Relaxed structures from a DFT study of the C54 TiSi2(001) / 7 atomic planes of N-terminated rock-salt TaN(111) / C54 TiSi2(001) junction

They can include metastable forms and reference structures, such as a clean host or a free molecule. Learned potentials proposed many of the starting structures, and made any amorphous part.

The stack (N28Si60Ta21Ti30), relaxed in r2SCAN under constraints:
139
Lattice="8.2271 0 0 -4.1135 7.1532 0 0 0 42" pbc="T T F"
Ti 2.057 1.192 6.5
Si 4.834 1.192 6.5
Si 7.507 1.192 6.5
Ti -2.057 3.577 6.5
Si 0.72 3.577 6.5
Si 3.393 3.577 6.5
Si -3.393 5.961 6.5
Si -0.72 5.961 6.5
Ti 2.057 5.961 6.5
Ti 0 0 8.631
Si 2.777 0 8.631
Si 5.45 0 8.631
Si -1.336 2.384 8.631
Si 1.336 2.384 8.631
Ti 4.114 2.384 8.631
Ti 0 4.769 8.631
Si 2.777 4.769 8.631
Si 5.45 4.769 8.631
Si 0.712 1.214 10.8
Si 3.369 1.196 10.781
Ti 6.152 1.22 10.771
Si -0.733 3.568 10.824
Ti 2.062 3.56 10.781
Si 4.857 3.592 10.765
Ti -2.05 5.952 10.761
Si 0.701 5.964 10.773
Si 3.412 5.951 10.762
Si 1.347 0 12.845
Si 1.315 4.773 12.827
Si 2.797 7.134 12.808
Ti 4.157 0.048 12.937
Si 5.407 2.454 12.946
Ti 4.093 4.745 12.913
Si -1.341 4.761 12.936
Ti 0.005 2.377 13.047
Si 2.811 2.371 12.961
Si 5.371 1.175 15.017
Si -3.382 5.924 14.958
Ti 2.075 5.912 14.957
Si -0.673 6.138 15.046
Si -0.454 0.853 15.106
Ti 2.057 1.127 15.067
Si 3.128 3.566 15.144
Si 0.386 3.956 15.066
Ti 6.029 3.657 15.308
N 2.511 2.527 16.56
N 5.154 5.086 16.637
N 5.446 1.887 16.701
N -0.99 6.94 16.694
N 0.141 0.929 16.824
N -0.41 3.813 16.77
N 1.887 6.158 16.925
Ta 1.595 4.256 17.536
Ta 4.194 3.38 17.603
Ta 3.77 6.194 17.735
Ta 2.006 1.098 17.97
Ta -1.042 2.256 17.997
Ta -1.501 5.32 18.018
Ta 4.814 0.231 18.058
N 6.758 0.473 19.12
N 0.813 2.625 19.094
N 5.923 3.54 19.102
N 0.369 5.473 19.075
N 3.647 1.753 19.172
N 3.034 4.612 19.157
N -2.929 6.76 19.209
Ta 4.915 4.972 20.232
Ta -1.01 6.911 20.283
Ta 5.433 1.81 20.39
Ta -0.459 3.956 20.399
Ta 1.881 6.113 20.415
Ta 0.093 1.013 20.514
Ta 2.406 2.95 20.573
N 2.01 1.162 21.59
N 4.284 3.315 21.647
N 3.668 6.173 21.629
N 4.665 0.295 21.681
N -1.286 2.449 21.734
N 1.385 4.379 21.697
N -1.721 5.297 21.706
Ta 6.61 0.536 22.746
Ta 0.587 2.598 22.784
Ta 0.128 5.667 22.807
Ta -2.92 6.825 22.832
Ta 3.54 1.727 23.062
Ta 3.115 4.538 23.199
Ta 5.718 3.66 23.27
N 5.423 1.76 23.88
N -0.505 4.107 24.032
N -1.057 6.992 23.979
N 0.074 0.979 24.109
N 1.864 6.034 24.102
N 2.157 2.833 24.166
N 4.801 5.391 24.236
Ti 1.282 4.262 25.494
Si -1.302 3.964 25.738
Si 4.182 4.355 25.657
Ti -2.973 6.791 25.733
Si -0.462 7.066 25.698
Si -0.24 1.782 25.758
Si 2.465 1.995 25.846
Ti 5.236 2.008 25.846
Si 1.942 6.743 25.787
Ti -0.919 5.542 27.756
Si 4.5 5.548 27.841
Ti 7.268 0.718 27.866
Si 0.426 3.158 27.868
Ti 3.218 3.174 27.89
Si 1.905 5.464 27.857
Si 1.851 0.764 27.957
Si 4.515 0.784 27.996
Si 5.996 3.146 27.976
Ti 1.135 1.967 30.042
Si 3.9 1.968 30.041
Si 6.61 1.955 30.03
Si 2.455 4.327 30.038
Si -0.182 4.35 29.979
Ti 5.249 4.358 30.022
Si -1.628 6.705 30.003
Ti 1.16 6.698 30.032
Si 3.943 6.723 30.021
Si 0.421 0.765 32.171
Ti 3.198 0.765 32.171
Si 5.976 0.765 32.171
Ti -0.915 3.149 32.171
Si 1.862 3.149 32.171
Si 4.535 3.149 32.171
Si -2.252 5.534 32.171
Si 0.421 5.534 32.171
Ti 3.199 5.534 32.171
Si -0.195 1.957 34.303
Si 2.478 1.957 34.303
Ti 5.255 1.957 34.303
Si -1.635 4.342 34.303
Ti 1.142 4.342 34.303
Si 3.919 4.342 34.303
Ti -2.972 6.726 34.303
Si -0.195 6.726 34.303
Si 2.478 6.726 34.303

The stack (N28Si60Ta21Ti30), relaxed in r2SCAN under constraints:
139
Lattice="8.2271 0 0 -4.1135 7.1532 0 0 0 42" pbc="T T F"
Si 1.401 0.611 6.5
Si 4.074 0.611 6.5
Ti 6.851 0.611 6.5
Si -0.04 2.996 6.5
Ti 2.737 2.996 6.5
Si 5.514 2.996 6.5
Ti -1.376 5.38 6.5
Si 1.401 5.38 6.5
Si 4.074 5.38 6.5
Ti 0.681 1.804 8.631
Si 3.458 1.804 8.631
Si 6.131 1.804 8.631
Si -0.656 4.188 8.631
Si 2.017 4.188 8.631
Ti 4.794 4.188 8.631
Si -2.096 6.572 8.631
Ti 0.681 6.572 8.631
Si 3.458 6.572 8.631
Si -0.054 0.604 10.827
Ti 2.742 0.596 10.782
Si 5.539 0.626 10.766
Ti -1.369 2.986 10.761
Si 1.382 3 10.772
Si 4.092 2.986 10.762
Si -2.719 5.403 10.799
Si -0.063 5.383 10.78
Ti 2.719 5.409 10.772
Si 1.996 1.811 12.824
Si -2.086 4.188 12.843
Si 3.48 4.168 12.808
Si -0.658 1.797 12.941
Ti 4.776 1.78 12.911
Ti 0.726 4.24 12.936
Si 1.977 6.64 12.949
Ti -3.425 6.565 13.046
Si -0.621 6.559 12.958
Ti 2.753 2.951 14.951
Si 5.52 2.963 14.957
Si 0.019 3.182 15.049
Si 1.947 5.362 15.031
Si 3.805 0.609 15.131
Si 1.067 0.996 15.06
Si 4.339 5.044 15.113
Ti -1.381 5.315 15.06
Ti 6.705 0.692 15.303
N -0.915 6.713 16.539
N 5.842 2.129 16.632
N -0.299 3.973 16.696
N 2.005 6.081 16.703
N 0.26 0.854 16.751
N 4.938 5.124 16.821
N 2.55 3.196 16.931
Ta 2.264 1.28 17.527
Ta 4.868 0.426 17.577
Ta 4.421 3.241 17.693
Ta -0.829 2.346 18.013
Ta -1.419 5.29 17.969
Ta 3.775 6.47 18.012
Ta 1.374 4.422 18.078
N 6.555 0.559 19.079
N 3.758 1.702 19.143
N 1.046 2.53 19.087
N 5.981 3.769 19.15
N 3.297 4.666 19.125
N 0.24 5.981 19.126
N -2.565 6.84 19.052
Ta 0.223 0.956 20.329
Ta 5.664 2.018 20.286
Ta -0.308 4.011 20.289
Ta 1.977 6.009 20.412
Ta 2.588 3.104 20.475
Ta 4.93 5.195 20.478
Ta -0.936 7.15 20.506
N 5.097 0.412 21.638
N -1.5 5.198 21.632
N 1.821 1.453 21.671
N -0.879 2.364 21.694
N 4.525 3.376 21.654
N 3.627 6.579 21.693
N 1.253 4.299 21.761
Ta 3.153 4.743 22.744
Ta -2.665 6.734 22.722
Ta 3.65 1.673 22.775
Ta 0.162 5.915 22.783
Ta 6.667 0.8 23.136
Ta 6.152 3.602 23.19
Ta 0.585 2.77 23.294
N 0.323 0.846 23.866
N 2.577 3.171 24.035
N 1.993 6.069 23.975
N 3.138 0.058 24.084
N 4.934 5.103 24.077
N 5.211 1.897 24.153
N -0.387 4.466 24.203
Ti 4.363 3.331 25.464
Si -0.985 3.429 25.641
Si 2.825 0.842 25.736
Si 1.777 3.041 25.738
Ti 0.118 5.86 25.7
Si 2.619 6.139 25.677
Ti 0.089 1.081 25.842
Si 5.548 1.067 25.829
Si -3.219 5.817 25.753
Ti 2.157 4.617 27.743
Si 3.503 2.232 27.844
Si 4.983 4.54 27.838
Si -0.65 4.62 27.816
Ti 6.295 2.249 27.875
Ti -1.997 6.94 27.851
Si 0.811 6.991 27.936
Si 0.847 2.22 27.962
Si 3.476 7.013 27.979
Si 1.462 1.028 30.014
Ti 4.214 1.041 30.023
Si 6.979 1.042 30.024
Ti 0.102 3.434 30.003
Si 2.899 3.423 29.96
Si 5.532 3.401 30.02
Si -1.207 5.797 30.004
Si 1.448 5.78 29.986
Ti 4.24 5.772 30.013
Si -0.614 2.225 32.154
Ti 2.163 2.225 32.154
Si 4.94 2.225 32.154
Ti -1.95 4.609 32.154
Si 0.827 4.609 32.154
Si 3.5 4.609 32.154
Si -3.287 6.993 32.154
Si -0.614 6.993 32.154
Ti 2.163 6.993 32.154
Ti 0.106 1.032 34.285
Si 2.883 1.032 34.285
Si 5.556 1.032 34.285
Si -1.23 3.417 34.285
Si 1.443 3.417 34.285
Ti 4.22 3.417 34.285
Si -2.671 5.801 34.285
Ti 0.106 5.801 34.285
Si 2.883 5.801 34.285

The stack (N28Si58Ta21Ti29), relaxed in r2SCAN under constraints:
136
Lattice="8.2271 0 0 -4.1135 7.1532 0 0 0 42" pbc="T T F"
Ti 2.057 1.192 6.5
Si 4.834 1.192 6.5
Si 7.507 1.192 6.5
Ti -2.057 3.577 6.5
Si 0.72 3.577 6.5
Si 3.393 3.577 6.5
Si -3.393 5.961 6.5
Si -0.72 5.961 6.5
Ti 2.057 5.961 6.5
Ti 0 0 8.631
Si 2.777 0 8.631
Si 5.45 0 8.631
Si -1.336 2.384 8.631
Si 1.336 2.384 8.631
Ti 4.114 2.384 8.631
Ti 0 4.769 8.631
Si 2.777 4.769 8.631
Si 5.45 4.769 8.631
Si 0.746 1.207 10.767
Si 3.385 1.182 10.828
Ti 6.176 1.177 10.781
Si -0.702 3.567 10.765
Ti 2.064 3.566 10.76
Si 4.816 3.58 10.773
Ti -2.074 5.988 10.774
Si 0.715 5.981 10.799
Si 3.371 5.962 10.779
Si 5.431 2.394 12.827
Si -1.313 4.747 12.815
Si 1.346 4.763 12.841
Si 1.299 0.069 12.949
Ti -0.019 2.356 12.917
Si 2.774 2.377 12.936
Ti 4.162 4.822 12.936
Si 2.814 7.137 12.948
Ti 0.012 7.144 13.053
Si 0.706 3.542 14.967
Ti 6.175 3.543 14.96
Si 3.434 3.747 15.027
Ti 2.06 5.893 15.045
Si -2.83 5.96 15.037
Si 7.209 1.205 15.125
Si 4.497 1.577 15.073
Si -0.445 5.627 15.132
Ti 1.908 1.288 15.285
N 6.603 0.152 16.504
N 1.021 2.692 16.647
N 3.127 4.573 16.671
N -2.786 6.69 16.705
N 3.712 1.44 16.758
N 0.128 5.715 16.848
N 5.998 3.793 16.952
Ta 0.052 0.988 17.612
Ta 5.722 1.875 17.566
Ta -0.361 3.832 17.711
Ta 2.632 2.919 17.977
Ta 4.75 5.021 18.031
Ta 2.019 5.927 17.967
Ta -0.975 7.053 18.039
N 1.762 1.137 19.031
N 4.997 0.324 19.116
N 4.498 3.194 19.147
N -0.989 2.317 19.178
N 1.199 4.403 19.162
N -1.576 5.251 19.167
N 3.752 6.563 19.207
Ta 3.601 1.643 20.247
Ta 0.951 2.629 20.246
Ta 3.124 4.636 20.255
Ta 6.648 0.617 20.512
Ta -2.101 3.656 20.53
Ta 0.088 5.823 20.454
Ta -2.684 6.708 20.503
N 0.235 1.049 21.612
N 5.333 1.941 21.554
N 4.774 4.984 21.643
N 3.254 0.095 21.749
N 2.573 2.982 21.696
N -0.227 3.965 21.66
N 1.979 6.013 21.659
Ta -1.535 5.407 22.73
Ta 1.918 1.187 22.92
Ta -1.08 2.302 22.887
Ta 4.473 3.286 22.944
Ta 3.8 6.45 22.933
Ta 5.081 0.397 22.999
Ta 1.386 4.51 23.084
N 0.824 2.703 24.023
N 3.19 4.673 23.989
N -2.064 3.769 24.111
N 0.218 5.779 24.06
N -2.69 6.677 24.131
N 6.722 0.65 24.205
N 3.69 1.602 24.16
Ti -1.066 6.787 25.319
Ti 4.602 5.27 25.386
Si 7.198 0.066 25.778
Si 3.539 2.251 25.803
Si 0.759 2.645 25.804
Si -1.473 4.009 25.803
Si 3.633 0.71 27.603
Ti 0.761 0.791 27.575
Ti 4.903 3.216 27.647
Si 2.17 3.326 27.626
Ti 0.734 5.503 27.568
Si -2.023 5.66 27.556
Si 6.127 0.787 27.667
Si 3.449 5.492 27.663
Si -0.728 2.884 27.793
Ti 2.824 1.976 29.709
Ti -1.281 4.379 29.726
Si 0.099 1.931 29.821
Si 5.625 1.998 29.787
Si 1.469 4.363 29.766
Si 4.15 4.388 29.77
Si -2.645 6.749 29.751
Si 0.068 6.722 29.76
Ti 2.823 6.742 29.777
Si 2.109 0.786 31.914
Ti 4.886 0.786 31.914
Si 7.663 0.786 31.914
Ti 0.772 3.171 31.914
Si 3.549 3.171 31.914
Si 6.222 3.171 31.914
Si -0.564 5.555 31.914
Si 2.109 5.555 31.914
Ti 4.886 5.555 31.914
Si 1.492 1.979 34.045
Si 4.165 1.979 34.045
Ti 6.942 1.979 34.045
Si 0.052 4.363 34.045
Ti 2.829 4.363 34.045
Si 5.606 4.363 34.045
Ti -1.285 6.747 34.045
Si 1.492 6.747 34.045
Si 4.165 6.747 34.045

The stack (N28Si56Ta21Ti28), relaxed in r2SCAN under constraints:
133
Lattice="8.2271 0 0 -4.1135 7.1532 0 0 0 42" pbc="T T F"
Ti 2.268 0.52 6.5
Si 5.045 0.52 6.5
Si 7.718 0.52 6.5
Si 0.931 2.904 6.5
Si 3.604 2.904 6.5
Ti 6.381 2.904 6.5
Si -0.509 5.289 6.5
Ti 2.268 5.289 6.5
Si 5.045 5.289 6.5
Si 1.547 1.712 8.631
Ti 4.324 1.712 8.631
Si 7.101 1.712 8.631
Ti 0.211 4.097 8.631
Si 2.988 4.097 8.631
Si 5.661 4.097 8.631
Si -1.126 6.481 8.631
Si 1.547 6.481 8.631
Ti 4.324 6.481 8.631
Si 0.893 5.346 10.721
Si 3.602 0.491 10.793
Ti 6.402 0.537 10.793
Si 0.928 0.566 10.754
Si -0.469 2.894 10.817
Ti 2.289 2.883 10.816
Si 5.09 2.864 10.81
Ti -1.849 5.29 10.753
Si 3.601 5.311 10.797
Si 1.799 4.446 12.737
Si -1.308 3.976 12.825
Si -2.639 6.533 12.757
Ti 4.299 4.071 12.932
Ti 0.273 1.749 13.017
Ti 0.232 6.445 12.97
Si 3.036 1.568 13.067
Si 5.706 1.631 13.112
Si 3 6.587 13.107
Si 0.221 4.346 14.583
Si 2.439 3.11 14.76
Si -1.361 6.905 14.841
Si 4.566 5.727 14.876
Ti 5.992 3.405 15.26
Ti 6.597 0.467 15.46
N -0.466 4.018 16.239
N 5.316 1.838 16.267
N 0.013 0.893 16.538
N 2.422 2.954 16.529
N 4.839 4.952 16.515
N 1.823 6.084 16.58
N -1.164 7.094 16.572
Ta 4.792 0.365 17.622
Ta 1.63 1.28 17.582
Ta -1.182 2.365 17.611
Ta 4.333 3.18 17.57
Ta 1.169 4.442 17.618
Ta -1.557 5.231 17.684
Ta 3.576 6.343 17.852
N 3.054 4.509 18.79
N 3.512 1.667 18.944
N 0.611 2.547 18.911
N -2.718 6.721 18.881
N 6.48 0.653 19.009
N 0.022 5.924 18.974
N 5.867 3.673 19.066
Ta -0.412 4.068 20.076
Ta 1.813 5.901 20.105
Ta 0.075 0.815 20.216
Ta 2.301 3.124 20.177
Ta 4.658 5.166 20.195
Ta 2.965 0.08 20.328
Ta 5.241 1.939 20.371
N -1.081 2.354 21.347
N 4.76 0.071 21.428
N -1.729 5.324 21.385
N 1.72 1.53 21.511
N 4.13 3.414 21.455
N 3.361 6.435 21.541
N 1.232 4.386 21.56
Ta -2.932 6.819 22.527
Ta 6.335 0.759 22.712
Ta 3.563 1.552 22.732
Ta 0.444 2.79 22.831
Ta 5.937 3.641 22.782
Ta 3.13 4.709 22.803
Ta -0.023 5.648 22.788
N 1.816 6.063 23.843
N -1.188 7.071 23.81
N -0.069 1.044 23.89
N 2.338 3.031 23.865
N 4.747 5.106 23.857
N 5.226 1.957 24.138
N -0.55 4.158 24.109
Ti -1.855 5.528 24.932
Ti -1.23 2.598 25.134
Si 0.206 0.269 25.521
Si 2.324 2.877 25.633
Si 2.012 6.251 25.565
Si 4.543 1.635 25.792
Si -0.944 4.363 27.278
Si 1.727 4.424 27.324
Si -2.348 6.557 27.29
Ti 4.486 4.242 27.372
Ti 0.417 6.703 27.427
Ti 0.463 1.925 27.462
Si 2.969 1.55 27.65
Si 6.064 2.017 27.562
Si 3.295 6.615 27.634
Si 1.163 0.682 29.594
Ti 6.611 0.703 29.636
Si -0.329 3.13 29.581
Ti 2.473 3.11 29.574
Si 5.232 3.099 29.574
Si 3.835 5.425 29.636
Ti -1.639 5.455 29.6
Si 1.162 5.502 29.599
Si 3.868 0.648 29.671
Si -0.898 1.896 31.76
Si 1.775 1.896 31.76
Ti 4.552 1.896 31.76
Si -2.338 4.28 31.76
Ti 0.439 4.28 31.76
Si 3.216 4.28 31.76
Ti -3.675 6.665 31.76
Si -0.898 6.665 31.76
Si 1.775 6.665 31.76
Si -0.282 0.704 33.891
Ti 2.495 0.704 33.891
Si 5.272 0.704 33.891
Ti -1.618 3.088 33.891
Si 1.159 3.088 33.891
Si 3.832 3.088 33.891
Si -2.955 5.473 33.891
Si -0.282 5.473 33.891
Ti 2.495 5.473 33.891

The stack (N28Si58Ta21Ti29), relaxed in r2SCAN under constraints:
136
Lattice="8.2271 0 0 -4.1135 7.1532 0 0 0 42" pbc="T T F"
Ti 2.057 1.192 6.5
Si 4.834 1.192 6.5
Si 7.507 1.192 6.5
Ti -2.057 3.577 6.5
Si 0.72 3.577 6.5
Si 3.393 3.577 6.5
Si -3.393 5.961 6.5
Si -0.72 5.961 6.5
Ti 2.057 5.961 6.5
Ti 0 0 8.631
Si 2.777 0 8.631
Si 5.45 0 8.631
Si -1.336 2.384 8.631
Si 1.336 2.384 8.631
Ti 4.114 2.384 8.631
Ti 0 4.769 8.631
Si 2.777 4.769 8.631
Si 5.45 4.769 8.631
Si 0.715 1.215 10.801
Si 3.369 1.197 10.782
Ti 6.153 1.22 10.772
Si -0.733 3.569 10.828
Ti 2.063 3.56 10.783
Si 4.859 3.591 10.765
Si 3.414 5.95 10.762
Ti -2.048 5.951 10.765
Si 0.703 5.963 10.773
Si 1.35 0.002 12.849
Si 1.317 4.774 12.83
Si 2.798 7.13 12.809
Ti 4.156 0.049 12.936
Si 5.41 2.451 12.946
Ti 4.097 4.742 12.91
Si -1.335 4.762 12.946
Ti 0.007 2.378 13.049
Si 2.813 2.373 12.966
Si 5.372 1.165 15.012
Si -3.382 5.918 14.955
Ti 2.078 5.91 14.958
Si -0.456 0.848 15.096
Ti 2.053 1.132 15.072
Si 3.132 3.572 15.149
Si 0.388 3.959 15.078
Si -0.651 6.153 15.061
Ti 6.032 3.646 15.298
N 2.519 2.533 16.571
N 5.194 5.078 16.618
N 5.444 1.892 16.683
N -0.972 6.939 16.706
N 0.157 0.918 16.806
N -0.399 3.812 16.773
N 1.872 6.145 16.945
Ta 4.208 3.386 17.592
Ta 1.596 4.238 17.556
Ta 3.774 6.174 17.683
Ta 1.992 1.078 17.977
Ta -1.025 2.235 17.996
Ta -1.509 5.335 18.033
Ta 4.852 0.265 18.061
N 0.873 2.641 19.041
N 6.758 0.453 19.09
N 3.691 1.77 19.137
N 5.949 3.52 19.105
N 3.056 4.638 19.169
N 0.332 5.507 19.152
N -2.966 6.727 19.183
Ta 4.945 4.948 20.224
Ta -1.053 6.948 20.265
Ta 0.059 1.042 20.44
Ta 5.449 1.783 20.401
Ta -0.405 3.836 20.409
Ta 1.899 6.156 20.446
Ta 2.482 2.842 20.523
N 1.845 1.029 21.649
N 4.329 3.35 21.618
N 1.395 4.362 21.568
N -1.608 5.293 21.645
N 3.747 6.301 21.627
N 4.658 0.255 21.699
N -1.187 2.208 21.799
Ta 0.725 2.613 22.79
Ta 6.519 0.369 22.945
Ta 3.526 1.716 22.879
Ta 0.23 5.648 22.894
Ta 3.033 4.656 23.033
Ta 6.138 3.631 23.102
Ta -2.906 6.691 23.069
N 5.381 1.963 23.949
N 4.844 4.965 23.923
N -1.066 6.964 23.959
N 0.121 0.925 24.09
N -0.435 3.959 24.121
N 2.405 2.94 24.175
N 1.901 5.954 24.339
Ti 1.131 4.215 25.349
Si -0.744 7.047 25.723
Si 0.157 1.426 25.813
Ti 5.09 1.946 25.915
Si 2.513 2.119 25.884
Si 1.664 6.754 25.93
Si 1.619 0.609 27.785
Si 0.184 3.255 27.752
Si 1.923 5.438 27.849
Ti -1.037 5.572 27.835
Ti 7.108 0.772 27.855
Si 4.459 5.563 27.946
Si 4.363 0.831 28.049
Ti 3.15 3.21 27.988
Si 5.831 3.241 27.955
Ti 0.998 1.983 29.966
Si 6.465 1.979 30.018
Si -0.304 4.354 29.997
Si -1.777 6.748 30.02
Ti 1.026 6.697 30.028
Si 3.813 6.73 30.012
Si 3.763 1.97 30.091
Si 2.335 4.337 30.08
Ti 5.115 4.364 30.106
Si 0.301 0.767 32.191
Ti 3.078 0.767 32.191
Si 5.855 0.767 32.191
Ti -1.035 3.151 32.191
Si 1.742 3.151 32.191
Si 4.415 3.151 32.191
Si -2.372 5.536 32.191
Si 0.301 5.536 32.191
Ti 3.078 5.536 32.191
Si -0.315 1.959 34.323
Si 2.358 1.959 34.323
Ti 5.135 1.959 34.323
Si -1.755 4.344 34.323
Ti 1.022 4.344 34.323
Si 3.799 4.344 34.323
Ti -3.092 6.728 34.323
Si -0.315 6.728 34.323
Si 2.358 6.728 34.323

The stack (N28Si60Ta21Ti30), relaxed in r2SCAN under constraints:
139
Lattice="8.2271 0 0 -4.1135 7.1532 0 0 0 42" pbc="T T F"
Ti 2.057 1.192 6.5
Si 4.834 1.192 6.5
Si 7.507 1.192 6.5
Ti -2.057 3.577 6.5
Si 0.72 3.577 6.5
Si 3.393 3.577 6.5
Si -3.393 5.961 6.5
Si -0.72 5.961 6.5
Ti 2.057 5.961 6.5
Ti 0 0 8.631
Si 2.777 0 8.631
Si 5.45 0 8.631
Si -1.336 2.384 8.631
Si 1.336 2.384 8.631
Ti 4.114 2.384 8.631
Ti 0 4.769 8.631
Si 2.777 4.769 8.631
Si 5.45 4.769 8.631
Si 0.674 1.243 10.731
Si -0.753 3.53 10.746
Si 3.418 1.174 10.759
Ti 6.174 1.192 10.777
Ti 2.04 3.593 10.791
Ti -2.031 5.933 10.778
Si 3.378 5.949 10.838
Si 0.745 5.976 10.755
Si 4.833 3.609 10.861
Si 1.209 0.1 12.761
Si 2.828 2.31 12.818
Si 5.466 2.382 12.937
Si -1.146 4.624 12.892
Si 1.37 4.945 12.934
Ti -0.077 7.108 12.918
Ti 0.071 2.403 12.98
Si 2.708 7.111 12.961
Ti 4.056 4.75 13.216
Si -2.17 5.899 14.512
Si 1.631 3.608 14.838
Si 5.025 0.898 15.02
Ti 2.043 1.125 15.064
Si -0.719 1.387 15.093
Si 3.841 2.948 15.215
Si 3.906 6.3 15.33
Ti 6.199 3.469 15.444
Ti 0.039 5.647 15.764
N 1.339 4.263 16.487
N 4.929 0.139 16.739
N -1.002 2.142 16.863
N 4.361 3.214 16.962
N -1.553 5.136 16.96
N 1.94 1.028 17.071
N 3.764 6.134 17.06
Ta 2.361 2.923 17.867
Ta 0.129 0.874 18.034
Ta -0.214 3.849 17.988
Ta 1.862 5.76 18.002
Ta 5.455 1.673 18.117
Ta -0.874 6.881 18.113
Ta 4.984 4.789 18.155
N 3.533 1.536 19.234
N 6.779 0.206 19.329
N 6.201 3.482 19.278
N -2.735 6.548 19.325
N 0.828 2.425 19.418
N 3.154 4.449 19.368
N 0.162 5.471 19.496
Ta 4.924 0.197 20.466
Ta -1.106 2.057 20.506
Ta 4.396 2.95 20.548
Ta 1.974 0.947 20.679
Ta 1.426 4.152 20.726
Ta -1.629 5.14 20.73
Ta 3.836 6.121 20.74
N 1.935 5.942 21.737
N 2.573 2.689 21.816
N -0.805 6.8 21.848
N 0.21 0.861 21.867
N -0.323 3.691 21.865
N 4.725 4.581 21.898
N 5.581 1.698 21.963
Ta 6.121 3.508 23.046
Ta -2.72 6.423 22.964
Ta 6.775 0.235 23.121
Ta 3.732 1.396 23.071
Ta 2.935 4.425 23.164
Ta 0.338 5.475 23.211
Ta 0.872 2.518 23.366
N 2.011 0.961 24.063
N 4.318 3.137 24.231
N 4.991 0.09 24.329
N -1.005 2.033 24.345
N -1.483 5.055 24.339
N 3.767 6.026 24.288
N 1.183 4.241 24.624
Ti 1.972 5.879 25.769
Si 3.628 3.016 25.928
Ti 6.097 3.33 25.901
Si 4.789 0.911 26.039
Si 7.454 1.191 26.013
Si -1.378 5.773 26.011
Si 4.475 6.157 25.987
Ti 1.982 1.031 26.09
Si 1.184 3.354 26.16
Ti 4.026 4.597 28.008
Ti -0.053 2.258 28.139
Si -1.376 4.542 28.113
Si 1.239 4.688 28.144
Ti -0.129 6.934 28.097
Si 2.697 6.987 28.141
Si 5.364 2.201 28.162
Si -2.899 7.003 28.245
Si 2.723 2.191 28.253
Si 4.751 3.421 30.242
Si 3.306 5.789 30.236
Si 0.626 1.036 30.296
Si 3.334 1.005 30.286
Ti 6.095 1.023 30.293
Si -0.821 3.404 30.285
Ti 1.968 3.433 30.286
Ti -2.13 5.769 30.281
Si 0.66 5.813 30.288
Si 1.255 2.219 32.425
Ti 4.032 2.219 32.425
Si 6.809 2.219 32.425
Ti -0.082 4.603 32.425
Si 2.695 4.603 32.425
Si 5.368 4.603 32.425
Si -1.418 6.987 32.425
Si 1.255 6.987 32.425
Ti 4.032 6.987 32.425
Ti 1.975 1.026 34.556
Si 4.752 1.026 34.556
Si 7.425 1.026 34.556
Si 0.638 3.411 34.556
Si 3.311 3.411 34.556
Ti 6.088 3.411 34.556
Si -0.802 5.795 34.556
Ti 1.975 5.795 34.556
Si 4.752 5.795 34.556

One of the parted halves (N28Si30Ta21Ti15), relaxed in r2SCAN with the first 18 atoms held:
94
Lattice="8.2271 0 0 -4.1135 7.1532 0 0 0 42" pbc="T T F"
Ti 2.057 1.192 6.5
Si 4.834 1.192 6.5
Si 7.507 1.192 6.5
Ti -2.057 3.577 6.5
Si 0.72 3.577 6.5
Si 3.393 3.577 6.5
Si -3.393 5.961 6.5
Si -0.72 5.961 6.5
Ti 2.057 5.961 6.5
Ti 0 0 8.631
Si 2.777 0 8.631
Si 5.45 0 8.631
Si -1.336 2.384 8.631
Si 1.336 2.384 8.631
Ti 4.114 2.384 8.631
Ti 0 4.769 8.631
Si 2.777 4.769 8.631
Si 5.45 4.769 8.631
Si 0.713 1.214 10.801
Si 3.368 1.196 10.78
Ti 6.15 1.22 10.771
Si -0.734 3.569 10.825
Ti 2.061 3.561 10.784
Si 4.856 3.591 10.765
Ti -2.051 5.953 10.762
Si 0.701 5.965 10.772
Si 3.411 5.951 10.761
Si 1.313 4.775 12.829
Si 2.796 7.13 12.808
Si 1.345 0 12.85
Ti 4.155 0.051 12.935
Si 5.405 2.451 12.947
Ti 4.092 4.744 12.909
Si -1.34 4.763 12.939
Ti 0.003 2.376 13.043
Si 2.809 2.372 12.966
Si 5.374 1.168 15.021
Si -3.382 5.917 14.955
Ti 2.072 5.908 14.959
Si -0.457 0.847 15.09
Ti 2.053 1.129 15.076
Si 3.132 3.568 15.144
Si 0.383 3.948 15.068
Si -0.657 6.144 15.051
Ti 6.033 3.651 15.295
N 2.513 2.525 16.572
N 5.179 5.087 16.621
N 5.445 1.899 16.688
N -0.98 6.931 16.693
N 0.162 0.898 16.796
N -0.41 3.793 16.763
N 1.878 6.141 16.939
Ta 1.59 4.232 17.535
Ta 4.2 3.393 17.579
Ta 3.765 6.181 17.71
Ta 1.988 1.07 17.991
Ta -1.03 2.203 18.012
Ta -1.484 5.326 18.003
Ta 4.851 0.251 18.055
N 0.862 2.62 19.019
N 5.937 3.546 19.048
N 3.66 1.754 19.128
N 0.303 5.419 19.124
N 6.798 0.456 19.156
N 3.057 4.567 19.174
N -2.929 6.696 19.189
Ta 4.96 4.928 20.236
Ta 5.428 1.825 20.326
Ta 1.872 6.058 20.282
Ta -0.975 6.899 20.251
Ta -0.447 3.758 20.387
Ta 0.171 1.007 20.521
Ta 2.417 2.821 20.513
N 1.966 0.968 21.635
N 4.271 3.307 21.636
N -1.6 5.246 21.628
N 3.672 6.317 21.641
N 4.847 0.148 21.65
N 1.36 4.372 21.654
N -1.24 2.211 21.769
Ta 0.726 2.525 22.765
Ta 3.494 1.6 22.957
Ta 6.551 0.613 23.147
Ta 0.089 5.59 23.11
Ta -2.842 6.769 23.094
Ta 5.993 3.568 23.167
Ta 3.036 4.631 23.153
N 2.505 2.964 23.945
N -0.499 3.95 23.938
N 4.815 4.972 23.919
N 1.869 5.991 23.934
N -1.027 6.964 23.92
N 0.068 0.824 23.989
N 5.348 1.894 23.971
